Relaxed point defects in Bi7Ta3O18 (C2/m)

Each is one defect in a periodic cell, named by the atoms that it adds and removes. Nearby atoms may have rearranged, and its site needn't be the most stable one. Unless it was free, the lattice is the bulk crystal's, which may come from another functional.

As in place of one O atom (AsBi28O71Ta12, atomic moments summing to 0.6 μB), loosely relaxed in r2SCAN:
112
Lattice="0.4301 -7.6121 -6.6462 0.4301 7.6121 -6.6462 16.145 -3.8061 0.0061" pbc="T T T"
Ta 8.863 -1.92 -13.207
O 10.725 -2.288 -12.749
Bi 2.451 -0.024 -12.32
O 4.55 -0.023 -12.318
Bi 12.194 -3.862 -12.06
Bi 5.655 -1.853 -11.266
O 8.303 -1.602 -11.284
O 3.057 -2.173 -11.23
O 13.036 -1.591 -10.944
Ta 15.084 -1.933 -10.79
Ta 15.059 -5.723 -10.727
O 14.587 -3.814 -10.389
O 6.535 -3.816 -10.178
Bi 8.757 -3.851 -10.129
O 0.719 1.667 -10.095
O 11.305 -3.803 -10.001
O 0.668 -1.664 -9.98
O 6.143 -0.009 -9.984
O 10.794 -0.07 -9.935
Bi 8.561 -0.016 -9.733
O 2.896 0.004 -9.594
Ta 2.479 -1.906 -9.24
Ta 2.463 1.918 -9.239
O 4.462 -5.381 -9.023
O 4.445 -2.211 -8.96
Bi 12.086 -1.943 -8.963
Bi 11.522 2.022 -8.979
O 4.433 2.221 -8.995
O 2.139 -3.806 -8.858
O 2.12 3.825 -8.929
Bi 12.135 -5.716 -8.786
O 14.523 -1.644 -8.775
O 14.872 1.557 -8.757
O 14.44 -5.995 -8.712
O 8.645 -5.355 -8.471
O 8.755 -2.326 -8.509
O 9.11 2.281 -8.487
Bi 5.721 -3.773 -7.967
Bi 5.713 3.818 -7.981
Bi 5.208 -0.009 -7.922
O 12.939 -3.725 -7.704
Bi 15.036 -3.832 -7.606
O 2.165 -6.084 -7.368
O 2.118 -1.519 -7.381
Bi 15.241 -0.105 -7.378
O 2.08 1.528 -7.405
O 2.063 6.109 -7.432
Bi 14.896 -7.613 -7.206
O 6.648 1.551 -7.248
O 12.825 -7.576 -7.097
As 12.702 0.245 -7.133
O 6.545 -1.534 -6.989
O 6.452 -6.047 -6.879
O 8.976 -0.018 -6.91
O 8.866 -7.629 -6.834
Ta 8.47 -1.9 -6.631
Ta 8.472 1.902 -6.612
Ta 8.422 -5.71 -6.546
O 7.955 3.769 -6.269
O 4.312 -3.825 -6.212
O 8.019 -3.796 -6.194
O 10.426 -2.225 -6.233
O 4.341 3.794 -6.188
O 10.359 -5.382 -6.105
Bi 2.235 -3.822 -6.072
O 10.398 2.218 -6.087
O 14.882 -9.919 -5.99
O 14.845 -5.358 -5.977
Bi 2.267 3.837 -6.031
O 14.938 -2.306 -5.91
O 14.954 2.251 -5.926
Bi 2.024 -0.018 -5.714
O 4.126 0.03 -5.655
Bi 11.328 -7.568 -5.377
Bi 11.739 -3.749 -5.43
Bi 11.003 -0.046 -5.113
O 8.118 1.484 -4.71
O 8.016 -6.053 -4.63
Bi 5.04 -5.713 -4.556
O 2.68 -5.425 -4.599
O 2.722 -2.193 -4.616
O 8.196 -1.558 -4.648
O 2.645 2.226 -4.562
O 14.894 -7.626 -4.526
Bi 4.999 -1.864 -4.485
O 14.931 -0.015 -4.381
Bi 4.98 1.907 -4.426
O 12.568 -6.041 -4.196
O 12.56 -1.595 -4.23
O 12.553 1.599 -4.212
Ta 14.589 -5.727 -4.078
Ta 14.599 -1.901 -4.069
O 14.162 -3.827 -3.696
O 6.033 -3.809 -3.563
Bi 8.276 -3.713 -3.558
O 0.354 -1.616 -3.605
O 10.723 -3.554 -3.463
O 5.773 0.012 -3.258
O 0.23 1.646 -3.316
O 2.499 0.021 -2.962
Bi 8.142 0.001 -3.021
O 10.498 -0.01 -2.819
Ta 1.988 -1.88 -2.639
Ta 1.989 1.906 -2.578
O 4.014 -2.188 -2.381
Bi 11.693 -1.898 -2.146
O 13.989 -1.608 -2.08
O 8.094 -2.252 -1.833
Bi 4.741 0.009 -1.199
O 12.428 -3.993 -1.117
Bi 14.538 -3.938 -1.035
O 5.957 -1.565 -0.188

As in place of one O atom (AsBi28O71Ta12, charge +2, atomic moments summing to 0.7 μB), loosely relaxed in r2SCAN:
112
Lattice="0.4301 -7.6121 -6.6462 0.4301 7.6121 -6.6462 16.145 -3.8061 0.0061" pbc="T T T"
O 11.019 -2.257 -13.142
Bi 2.302 0.056 -12.21
O 4.406 -0.003 -12.114
Bi 12.368 -3.698 -12.016
O 8.82 -1.563 -11.553
Bi 5.226 -1.917 -11.076
O 13.037 -1.584 -11.066
O 2.981 -2.218 -11.033
Ta 14.955 -5.725 -10.752
Ta 14.997 -1.883 -10.71
O 14.515 -3.801 -10.364
Bi 8.796 -3.834 -10.247
O 11.186 -3.814 -10.099
O 6.495 -3.843 -9.953
O 16.728 -5.403 -9.873
O 6.038 0.008 -9.942
Bi 8.724 -0.019 -9.93
O 0.663 1.617 -9.947
O 10.913 -0.031 -9.785
O 2.897 0.005 -9.329
Ta 2.267 -1.897 -9.093
Ta 2.347 1.932 -9.099
O 4.39 -2.145 -8.869
O 4.405 2.187 -8.92
O 9.027 -5.447 -8.771
O 9.238 -2.272 -8.756
O 14.381 1.565 -8.76
Bi 12.119 1.862 -8.843
O 8.793 2.232 -8.835
O 14.341 -5.991 -8.733
Bi 11.94 -5.718 -8.734
O 4.283 -5.388 -8.73
O 2.018 -3.777 -8.677
Bi 11.682 -1.991 -8.712
O 14.425 -1.629 -8.75
O 2.074 3.833 -8.746
Bi 5.081 -0.184 -8.047
Bi 5.661 3.913 -7.901
Bi 5.711 -3.838 -7.811
O 12.853 -3.829 -7.656
Bi 14.955 -3.795 -7.693
O 6.793 -1.6 -7.417
O 9.006 -7.649 -7.254
Bi 14.784 -7.61 -7.307
Bi 14.795 -0.068 -7.292
O 1.892 -6.067 -7.206
O 6.692 -6.016 -7.172
O 2 -1.518 -7.221
O 9.132 0.034 -7.238
O 1.984 1.604 -7.239
O 1.974 6.117 -7.236
O 12.696 -7.56 -7.149
O 12.708 -0.004 -7.146
Ta 8.949 1.998 -6.975
Ta 8.626 -5.719 -6.804
Ta 8.622 -1.885 -6.825
O 10.614 -5.382 -6.553
O 8.196 -3.803 -6.558
O 8.207 3.758 -6.565
O 10.65 -2.22 -6.529
O 10.729 2.294 -6.531
O 4.153 3.906 -6.115
O 4.186 -3.734 -6.043
Bi 2.073 3.827 -5.958
O 14.923 -9.929 -5.915
O 14.923 -5.326 -5.94
Bi 2.109 -3.717 -5.932
O 14.898 -2.279 -5.922
O 14.934 2.311 -5.91
As 6.81 0.948 -5.817
Bi 1.879 0.064 -5.582
Bi 11.836 -3.833 -5.453
O 3.963 0.078 -5.535
Bi 11.327 -7.624 -5.374
Bi 11.362 -0.054 -5.346
O 8.394 1.467 -5.012
O 8.495 -6.141 -4.93
O 8.462 -1.552 -4.942
O 14.941 -7.614 -4.425
O 12.591 -6.044 -4.352
Bi 4.83 -5.657 -4.359
O 2.575 -5.396 -4.449
O 2.571 -2.131 -4.422
Bi 4.835 -1.781 -4.351
O 14.91 -0.007 -4.382
O 12.586 1.58 -4.36
O 2.397 2.257 -4.405
O 12.563 -1.605 -4.345
Bi 4.729 1.951 -4.222
Ta 14.597 -5.713 -4.11
Ta 14.543 -1.912 -4.074
O 14.074 -3.822 -3.745
Bi 8.344 -3.73 -3.726
O 10.741 -3.816 -3.425
O 6.04 -3.701 -3.394
O 16.332 -5.427 -3.263
O 16.251 -2.186 -3.169
Bi 8.345 -0.097 -3.062
O 10.493 -0.042 -3.101
O 5.527 0.069 -3.143
O 2.392 0.037 -2.744
Ta 1.9 -1.855 -2.433
Ta 1.849 1.91 -2.402
O 3.95 -2.176 -2.229
O 8.564 -2.232 -2.128
Bi 11.494 -2.019 -2.127
O 13.873 -1.627 -2.08
Bi 4.803 0.035 -1.121
O 12.486 -3.842 -1.034
Bi 14.592 -3.775 -0.974
O 6.236 -1.645 -0.554
Ta 8.181 -1.928 -0.126

Si in place of one O atom (Bi28O71SiTa12, charge -2), loosely relaxed in r2SCAN:
112
Lattice="0.4301 -7.6121 -6.6462 0.4301 7.6121 -6.6462 16.145 -3.8061 0.0061" pbc="T T T"
Ta 8.847 -1.903 -13.162
O 10.694 -2.235 -12.608
O 4.602 -0.01 -12.367
Bi 2.504 0.015 -12.304
Bi 12.115 -3.924 -12.039
Bi 5.746 -1.842 -11.322
O 8.212 -1.555 -11.26
O 3.054 -2.154 -11.235
O 13.083 -1.536 -10.976
Ta 15.097 -5.712 -10.754
Ta 15.097 -1.925 -10.81
O 14.559 -3.824 -10.466
O 6.48 -3.843 -10.271
O 11.095 -4.286 -10.18
Bi 8.745 -3.872 -10.117
O 0.731 1.64 -10.106
O 0.69 -1.612 -10.003
O 10.777 -0.061 -9.972
O 6.2 0.014 -9.951
Bi 8.552 -0.016 -9.677
O 2.942 0.015 -9.592
Ta 2.481 1.93 -9.255
Ta 2.489 -1.893 -9.247
O 4.467 -5.368 -9.003
O 2.127 3.837 -8.976
O 2.135 -3.793 -8.909
O 4.434 -2.201 -8.917
Bi 12.113 -1.876 -8.864
Bi 11.706 1.918 -8.878
O 4.419 2.232 -8.886
O 14.501 -6.019 -8.764
Bi 12.144 -5.759 -8.839
O 14.557 -1.693 -8.798
O 14.964 1.582 -8.764
O 8.502 -2.273 -8.463
O 8.504 2.3 -8.459
O 8.579 -5.328 -8.409
Bi 5.724 -3.774 -8.018
Bi 5.698 3.824 -8.025
Bi 5.156 0.019 -7.891
O 12.936 -3.723 -7.661
Bi 15.027 -3.805 -7.624
O 2.188 -6.063 -7.382
O 2.081 -1.491 -7.404
O 2.042 1.521 -7.426
O 2.073 6.127 -7.448
Bi 15.216 -0.082 -7.317
Si 12.695 0.131 -7.271
Bi 14.962 -7.59 -7.229
O 12.91 -7.587 -7.038
O 8.835 0.009 -6.883
O 8.837 -7.603 -6.782
O 6.385 -6.019 -6.826
O 6.41 -1.537 -6.793
O 6.417 1.549 -6.783
Ta 8.394 -1.897 -6.571
Ta 8.363 1.917 -6.571
Ta 8.417 -5.688 -6.507
O 10.342 -2.23 -6.285
O 10.341 2.246 -6.325
O 4.365 -3.79 -6.216
O 4.371 3.837 -6.184
O 7.947 -3.784 -6.147
O 7.96 3.808 -6.13
O 14.943 -9.91 -6.009
O 14.877 -5.369 -5.983
O 10.25 -5.323 -5.955
Bi 2.281 -3.842 -6.022
O 15.04 2.253 -5.956
Bi 2.274 3.877 -6.04
O 14.994 -2.313 -5.925
Bi 1.986 0.006 -5.739
O 4.086 0.021 -5.739
Bi 11.696 -3.687 -5.386
Bi 11.387 -7.619 -5.342
Bi 11.103 0.004 -5.249
Bi 5.303 -5.758 -4.681
O 7.802 -6.045 -4.611
O 2.696 -5.428 -4.592
O 2.767 -2.204 -4.608
Bi 5.082 -1.869 -4.62
O 8.122 -1.558 -4.587
O 8.17 1.573 -4.582
Bi 5.03 1.915 -4.561
O 2.657 2.24 -4.59
O 14.953 -7.615 -4.506
O 15.014 -0.007 -4.442
O 12.61 -1.553 -4.285
O 12.606 1.538 -4.27
O 12.6 -6.022 -4.11
Ta 14.646 -5.712 -4.078
Ta 14.651 -1.886 -4.084
O 14.194 -3.807 -3.731
O 6.03 -3.759 -3.627
O 0.403 -1.562 -3.64
Bi 8.285 -3.726 -3.482
O 10.675 -3.321 -3.494
O 5.832 0.033 -3.287
O 0.279 1.627 -3.347
O 2.561 0.031 -2.955
Bi 8.182 0.014 -3.013
O 10.538 -0.009 -2.754
Ta 2.025 -1.875 -2.648
Ta 2.036 1.926 -2.596
O 4.021 -2.186 -2.315
Bi 11.737 -1.869 -2.179
O 14.064 -1.564 -2.129
O 8.131 -2.282 -1.758
Bi 4.723 0.008 -1.289
O 12.499 -4.006 -1.199
Bi 14.601 -3.94 -1.049
O 5.957 -1.559 -0.183

Si in place of one O atom (Bi28O71SiTa12), loosely relaxed in r2SCAN:
112
Lattice="0.4301 -7.6121 -6.6462 0.4301 7.6121 -6.6462 16.145 -3.8061 0.0061" pbc="T T T"
O 10.764 -2.374 -13.069
Bi 2.429 -0.08 -12.338
O 4.546 -0.079 -12.288
Bi 12.116 -3.809 -12.008
Bi 5.453 -1.905 -11.251
O 8.657 -1.585 -11.33
O 3.099 -2.208 -11.236
O 13.041 -1.615 -10.986
Ta 15.174 -5.648 -10.779
Ta 15.044 -1.886 -10.807
O 14.554 -3.8 -10.488
Bi 8.794 -3.816 -10.198
O 6.589 -3.912 -10.136
O 0.746 -1.593 -9.993
O 11.289 -3.605 -9.884
O 16.769 -2.177 -9.922
O 6.255 0.027 -9.921
Bi 8.689 -0.021 -9.748
O 11.015 0.012 -9.726
O 2.939 -0.007 -9.578
Ta 2.491 -1.926 -9.192
Ta 2.4 1.878 -9.232
O 4.419 -5.421 -9.008
O 4.466 -2.239 -9.019
O 4.451 2.181 -9.01
O 14.388 -5.971 -8.931
O 2.114 -3.821 -8.883
O 2.18 3.79 -8.884
Bi 12.072 -1.902 -8.779
O 14.373 -1.584 -8.757
O 14.4 1.638 -8.814
Bi 12.135 1.98 -8.773
O 8.671 -2.296 -8.577
O 9.159 -5.377 -8.545
Bi 11.535 -5.644 -8.385
O 8.784 2.251 -8.434
Bi 5.64 -3.884 -8.019
Bi 5.734 3.83 -7.957
Bi 5.156 -0.001 -7.927
Bi 14.974 -3.751 -7.607
Bi 14.843 -7.445 -7.402
O 2.141 -6.121 -7.376
O 12.889 -3.687 -7.446
O 2.165 -1.55 -7.364
O 2.169 1.514 -7.366
O 2.165 6.105 -7.402
Bi 15.125 -0.071 -7.3
O 6.649 -6.083 -7.236
O 12.772 -7.437 -7.074
O 8.878 -7.689 -7.037
O 6.47 -1.563 -6.969
O 6.419 1.568 -6.961
O 8.872 -0.046 -6.873
Ta 8.471 -5.789 -6.654
Ta 8.321 -1.981 -6.693
Ta 8.405 1.894 -6.598
Ta 8.442 5.67 -6.612
Si 12.723 0.691 -6.469
O 10.529 -5.477 -6.324
O 8.037 -3.885 -6.337
O 10.39 -2.274 -6.334
O 7.877 3.783 -6.259
O 4.244 -3.828 -6.2
O 4.356 3.837 -6.173
Bi 2.164 -3.852 -6.076
O 15.034 -9.87 -5.966
O 15.015 -5.326 -6.007
O 15.027 -2.186 -5.966
O 15.408 2.347 -5.951
Bi 2.252 3.765 -6.043
O 10.132 2.215 -5.761
O 4.146 -0.036 -5.651
Bi 2.052 0.055 -5.639
Bi 11.35 -7.583 -5.285
Bi 11.76 -3.703 -5.251
Bi 10.743 -0.357 -5.214
O 12.921 1.645 -5.105
O 8.299 -6.164 -4.777
O 8.085 -1.698 -4.705
O 7.685 1.483 -4.668
O 2.601 -5.426 -4.56
O 2.627 -2.262 -4.565
Bi 5.388 1.782 -4.592
O 2.486 2.166 -4.594
O 14.964 -7.61 -4.461
Bi 4.935 -1.982 -4.531
O 12.674 -6.078 -4.446
Bi 4.936 -5.728 -4.417
O 15.002 0.02 -4.41
O 12.547 -1.621 -4.289
Ta 14.616 -5.702 -4.15
Ta 14.622 -1.859 -4.071
O 14.099 -3.794 -3.871
O 5.979 -3.873 -3.597
Bi 8.307 -3.772 -3.526
O 10.546 -3.27 -3.41
O 16.325 -2.215 -3.264
O 0.222 -1.661 -3.329
O 5.814 -0.079 -3.247
Bi 8.118 -0.13 -3.08
O 2.458 -0.019 -2.998
O 10.572 0.049 -2.744
Ta 1.992 -1.921 -2.596
Ta 2.017 1.885 -2.601
O 4.036 -2.178 -2.367
Bi 11.645 -1.804 -2.089
O 13.983 -1.524 -2.136
O 7.958 -2.297 -1.927
Bi 4.737 -0.048 -1.245
O 12.539 -3.822 -0.85
Bi 14.654 -3.81 -0.947
O 5.975 -1.558 -0.163

Si in place of one O atom (Bi28O71SiTa12, charge +2), loosely relaxed in r2SCAN:
112
Lattice="0.4301 -7.6121 -6.6462 0.4301 7.6121 -6.6462 16.145 -3.8061 0.0061" pbc="T T T"
O 10.935 -2.264 -12.888
Bi 2.424 0.019 -12.339
O 4.522 0.029 -12.263
Bi 12.269 -3.788 -12.054
O 8.605 -1.524 -11.475
O 3.109 -2.162 -11.198
Bi 5.378 -1.857 -11.068
O 12.924 -1.65 -10.816
Ta 14.944 -1.932 -10.585
Ta 14.925 -5.797 -10.544
O 14.604 -3.883 -10.256
Bi 8.775 -3.757 -10.253
O 0.687 -1.688 -10.126
O 6.553 -3.769 -10.026
O 11.204 -3.77 -9.991
O 6.074 0.05 -9.992
O 16.742 -2.086 -9.839
Bi 8.612 -0.007 -9.811
O 10.825 -0.009 -9.712
O 2.849 0.016 -9.599
Ta 2.379 -1.88 -9.233
Ta 2.431 1.915 -9.211
O 4.458 2.225 -9.065
O 4.439 -5.415 -8.999
O 4.437 -2.164 -8.998
O 2.141 -3.785 -8.833
Bi 11.798 -1.985 -8.812
Bi 11.521 2.011 -8.773
O 2.149 3.817 -8.793
Bi 11.523 -5.669 -8.689
O 9.196 -5.357 -8.655
O 9.148 -2.223 -8.658
O 14.597 -6.098 -8.616
O 14.284 -1.768 -8.623
O 9.199 2.246 -8.628
O 14.392 1.663 -8.518
Bi 5.751 3.84 -7.966
Bi 5.702 -3.763 -7.929
Bi 5.27 0.018 -7.935
O 12.741 -3.953 -7.689
Bi 14.835 -4.071 -7.602
O 2.031 -1.499 -7.385
O 6.745 -1.55 -7.368
O 6.752 1.569 -7.399
O 6.761 -6.081 -7.328
O 2.065 -6.04 -7.348
O 2.342 1.523 -7.349
O 2.129 6.088 -7.331
O 12.632 -7.582 -7.063
Bi 15.521 -0.913 -7.104
O 9.144 -7.61 -7.017
Bi 14.703 -7.644 -7.01
O 9.091 0.007 -6.955
Si 13.857 1.082 -7.047
Ta 8.557 -5.722 -6.708
Ta 8.595 -1.887 -6.725
Ta 8.531 1.901 -6.674
O 8.112 -3.812 -6.463
O 8.086 3.82 -6.484
O 10.569 -5.368 -6.34
O 10.511 -2.259 -6.263
O 4.199 -3.761 -6.186
O 10.467 2.238 -6.163
Bi 2.138 -3.79 -6.088
O 4.362 3.849 -6.13
Bi 2.3 3.878 -6.06
O 14.51 2.18 -5.944
O 14.753 -9.894 -5.807
O 14.683 -5.382 -5.774
O 14.596 -2.386 -5.809
Bi 2.008 0.045 -5.718
O 4.097 -0.003 -5.592
Bi 11.832 -3.791 -5.415
Bi 11.272 -7.59 -5.301
Bi 11.378 0.078 -5.34
O 8.285 -6.082 -4.823
O 8.104 -1.577 -4.834
O 8.022 1.544 -4.839
O 2.574 -5.394 -4.567
O 2.553 -2.171 -4.552
Bi 4.892 -5.691 -4.464
O 2.628 2.214 -4.549
Bi 4.856 -1.894 -4.447
O 14.892 -0.035 -4.395
Bi 4.921 1.903 -4.411
O 14.754 -7.63 -4.253
O 12.464 -6 -4.114
O 12.517 -1.558 -4.107
O 12.535 1.548 -4.118
Ta 14.442 -5.73 -3.902
Ta 14.482 -1.868 -3.903
Bi 8.332 -3.767 -3.648
O 14.124 -3.792 -3.495
O 6.115 -3.789 -3.448
O 10.734 -3.728 -3.422
O 10.321 0.015 -3.37
O 16.295 -5.5 -3.256
O 16.36 -2.13 -3.349
O 5.627 -0.004 -3.343
Bi 8.118 -0.022 -3.246
O 2.412 0.011 -2.889
Ta 1.919 -1.884 -2.566
Ta 1.951 1.913 -2.571
O 3.993 -2.181 -2.37
Bi 11.214 -1.909 -2.162
O 8.758 -2.227 -2.013
O 14.066 -1.572 -1.946
Bi 4.822 -0.007 -1.289
O 12.323 -3.691 -1.031
Bi 14.438 -3.603 -1.022
O 6.328 -1.545 -0.718
Ta 8.158 -1.878 -0.073

Si in place of one O atom (Bi28O71SiTa12, charge +4), loosely relaxed in r2SCAN:
112
Lattice="0.4301 -7.6121 -6.6462 0.4301 7.6121 -6.6462 16.145 -3.8061 0.0061" pbc="T T T"
O 11.125 -2.138 -12.985
Bi 2.433 0.011 -12.419
O 4.539 -0.007 -12.378
Bi 12.423 -3.593 -11.738
O 8.727 -1.608 -11.507
O 3.036 -2.167 -11.182
Bi 5.254 -1.929 -11.239
O 13.054 -1.606 -10.898
Ta 14.99 -5.692 -10.57
Ta 15.153 -1.893 -10.602
O 6.538 -3.957 -10.28
O 14.466 -3.769 -10.305
Bi 8.771 -3.728 -10.23
O 6.064 -0.002 -10.118
Bi 8.312 -0.009 -10.086
O 0.78 1.531 -10.009
O 0.676 -1.559 -9.932
O 11.29 -3.59 -9.812
O 3.048 -0.004 -9.334
Ta 2.391 -1.909 -9.207
O 10.612 -0.009 -9.167
Ta 2.476 1.919 -9.189
O 4.444 -5.435 -8.996
O 4.497 -2.183 -9.017
O 4.52 2.185 -9.021
O 2.173 -3.804 -8.857
O 2.205 3.812 -8.865
O 14.569 -1.644 -8.652
O 14.485 -5.981 -8.604
O 9.307 -5.33 -8.622
O 8.3 -2.327 -8.639
Bi 12.304 -1.961 -8.641
O 14.555 1.639 -8.647
Bi 12.294 1.957 -8.637
O 8.295 2.324 -8.63
Bi 11.697 -5.593 -8.531
Bi 5.682 -3.864 -8.108
Bi 5.699 3.87 -8.068
Bi 5.116 -0.034 -7.996
Si 10.064 -0.002 -7.648
O 12.925 -3.763 -7.47
Bi 15.048 -3.842 -7.45
O 2.083 -6.073 -7.369
O 6.865 -6.052 -7.393
O 8.411 -0.002 -7.438
O 2.084 6.09 -7.379
O 2.065 -1.602 -7.326
O 2.09 1.607 -7.33
Bi 14.731 -7.618 -7.186
O 9.2 -7.616 -6.979
O 12.602 -7.61 -7.039
Bi 14.73 -0.008 -6.967
O 10.368 -1.429 -6.907
O 10.375 1.426 -6.918
Ta 8.65 -5.735 -6.779
Ta 8.223 -1.973 -6.7
O 6.359 -1.661 -6.69
O 6.359 1.655 -6.655
Ta 8.217 1.965 -6.692
O 10.698 -5.488 -6.348
O 4.252 -3.834 -6.256
O 8.337 -3.824 -6.324
O 8.326 3.82 -6.324
O 4.234 3.856 -6.262
Bi 2.169 -3.768 -6.105
Bi 2.11 3.767 -6.142
O 4.039 -0.01 -5.866
O 14.899 -9.914 -5.816
O 14.886 -5.326 -5.818
O 14.901 -2.292 -5.788
O 14.91 2.284 -5.792
Bi 1.96 -0.005 -5.698
Bi 11.279 -7.606 -5.353
Bi 12.006 -4.007 -5.077
Bi 11.573 0 -4.991
O 8.307 -6.015 -4.859
O 8.488 -1.499 -4.841
O 8.53 1.493 -4.839
Bi 4.962 -1.896 -4.656
Bi 4.922 1.911 -4.656
Bi 4.882 -5.679 -4.583
O 2.611 -2.199 -4.576
O 2.527 2.195 -4.577
O 2.664 -5.427 -4.545
O 14.949 -7.619 -4.301
O 14.765 -0.003 -4.267
O 12.607 -6.018 -4.247
O 12.545 -1.744 -4.182
O 12.564 1.737 -4.182
Ta 14.713 -5.733 -3.952
Ta 14.568 -1.928 -3.915
O 14.007 -3.851 -3.67
Bi 8.343 -3.888 -3.57
O 6.101 -3.685 -3.622
O 5.778 0.024 -3.504
O 0.314 -1.539 -3.357
Bi 8.298 0.001 -3.258
O 0.21 1.568 -3.253
O 10.861 -4.018 -3.164
O 10.542 -0.003 -3.024
O 2.568 0.01 -2.908
Ta 2.064 -1.88 -2.564
Ta 1.992 1.892 -2.584
O 4.046 -2.16 -2.336
O 8.87 -2.286 -1.977
O 14 -1.633 -1.958
Bi 11.3 -2.014 -1.897
Bi 4.924 0.021 -1.467
O 12.493 -3.857 -0.817
Bi 14.62 -3.79 -0.806
O 6.43 -1.563 -0.752
Ta 8.218 -1.882 -0.14

Si in place of one O atom (Bi28O71SiTa12, charge -1, atomic moments summing to 0.7 μB), loosely relaxed in r2SCAN:
112
Lattice="0.4301 -7.6121 -6.6462 0.4301 7.6121 -6.6462 16.145 -3.8061 0.0061" pbc="T T T"
Ta 8.889 -1.911 -13.202
O 10.668 -2.275 -12.539
Bi 2.512 -0.04 -12.304
O 4.615 0 -12.343
Bi 12.194 -3.75 -11.959
Bi 5.835 -1.849 -11.305
O 8.17 -1.527 -11.304
O 3.009 -2.194 -11.23
O 13.031 -1.644 -10.758
Ta 15.117 -5.759 -10.721
Ta 15.101 -1.952 -10.654
O 14.644 -3.857 -10.319
O 0.858 1.614 -10.334
O 11.137 -4.205 -10.157
O 6.509 -3.829 -10.211
Bi 8.773 -3.844 -10.096
O 0.686 -1.673 -9.913
O 6.15 0.028 -9.934
O 10.751 0.135 -9.85
Bi 8.502 0.049 -9.695
O 2.956 -0.025 -9.619
Ta 2.519 -1.93 -9.255
Ta 2.486 1.896 -9.29
O 4.484 -5.406 -8.997
O 4.466 2.199 -8.99
Bi 12.1 -5.711 -8.895
O 2.172 -3.825 -8.86
O 4.475 -2.227 -8.941
O 2.152 3.785 -8.945
Bi 11.847 -1.685 -8.849
O 14.441 -6.071 -8.738
O 14.979 -1.739 -8.687
O 14.43 1.352 -8.739
O 8.549 -2.295 -8.453
Bi 11.278 2.248 -8.536
O 8.502 2.252 -8.462
O 8.697 -5.312 -8.437
Bi 5.737 -3.765 -7.987
Bi 5.734 3.829 -8.021
Bi 5.15 -0.043 -7.864
Si 13.181 0.505 -7.92
O 12.921 -3.72 -7.84
Bi 15.005 -3.898 -7.727
O 2.058 1.462 -7.476
O 2.179 -6.105 -7.38
O 2.161 -1.54 -7.379
O 2.177 6.078 -7.392
Bi 14.834 -7.634 -7.127
O 12.771 -7.644 -7.045
O 6.486 -6.089 -6.914
Bi 15.351 -0.379 -6.94
O 8.893 0.018 -6.859
O 8.911 -7.622 -6.807
O 6.453 -1.555 -6.842
O 6.424 1.499 -6.8
Ta 8.402 -5.713 -6.551
Ta 8.453 -1.882 -6.582
Ta 8.314 1.906 -6.542
O 10.385 2.3 -6.376
O 10.387 -2.193 -6.261
O 4.319 -3.786 -6.234
O 4.474 3.785 -6.153
O 7.937 3.798 -6.176
O 10.358 -5.399 -6.067
Bi 2.243 -3.82 -6.08
O 8.038 -3.803 -6.143
Bi 2.354 3.862 -6.077
O 14.776 -9.946 -5.952
O 14.908 -5.432 -5.932
O 14.96 -2.342 -5.905
O 15.025 2.292 -5.888
Bi 1.978 -0.012 -5.754
O 4.067 0.036 -5.695
Bi 11.749 -3.766 -5.468
Bi 11.401 0.054 -5.463
Bi 11.308 -7.467 -5.317
O 7.976 -6.028 -4.62
Bi 5.068 -5.732 -4.577
O 2.786 -5.414 -4.616
O 2.606 -2.194 -4.599
O 8.084 -1.583 -4.603
O 8.162 1.582 -4.594
O 2.66 2.224 -4.581
O 14.86 -7.665 -4.487
Bi 5.019 -1.85 -4.539
Bi 5.019 1.921 -4.537
O 12.575 -5.953 -4.363
O 15.022 -0.055 -4.446
O 12.653 -1.521 -4.333
O 12.651 1.58 -4.307
Ta 14.516 -5.764 -4.085
Ta 14.646 -1.962 -3.989
O 14.152 -3.835 -3.725
O 6.052 -3.728 -3.627
Bi 8.248 -3.737 -3.583
O 10.782 -3.451 -3.552
O 16.331 -5.483 -3.299
O 5.818 -0.025 -3.295
O 0.275 1.616 -3.317
O 10.525 0.015 -3.236
Bi 8.213 -0.003 -3.066
O 2.496 -0.014 -2.963
Ta 1.961 -1.908 -2.626
Ta 2.062 1.894 -2.578
O 4.016 -2.228 -2.362
Bi 11.649 -1.809 -2.323
O 14.007 -1.622 -2.098
O 8.26 -2.298 -1.774
Bi 4.75 -0.014 -1.271
O 12.35 -3.821 -1.075
Bi 14.465 -3.848 -0.91
O 5.997 -1.603 -0.273
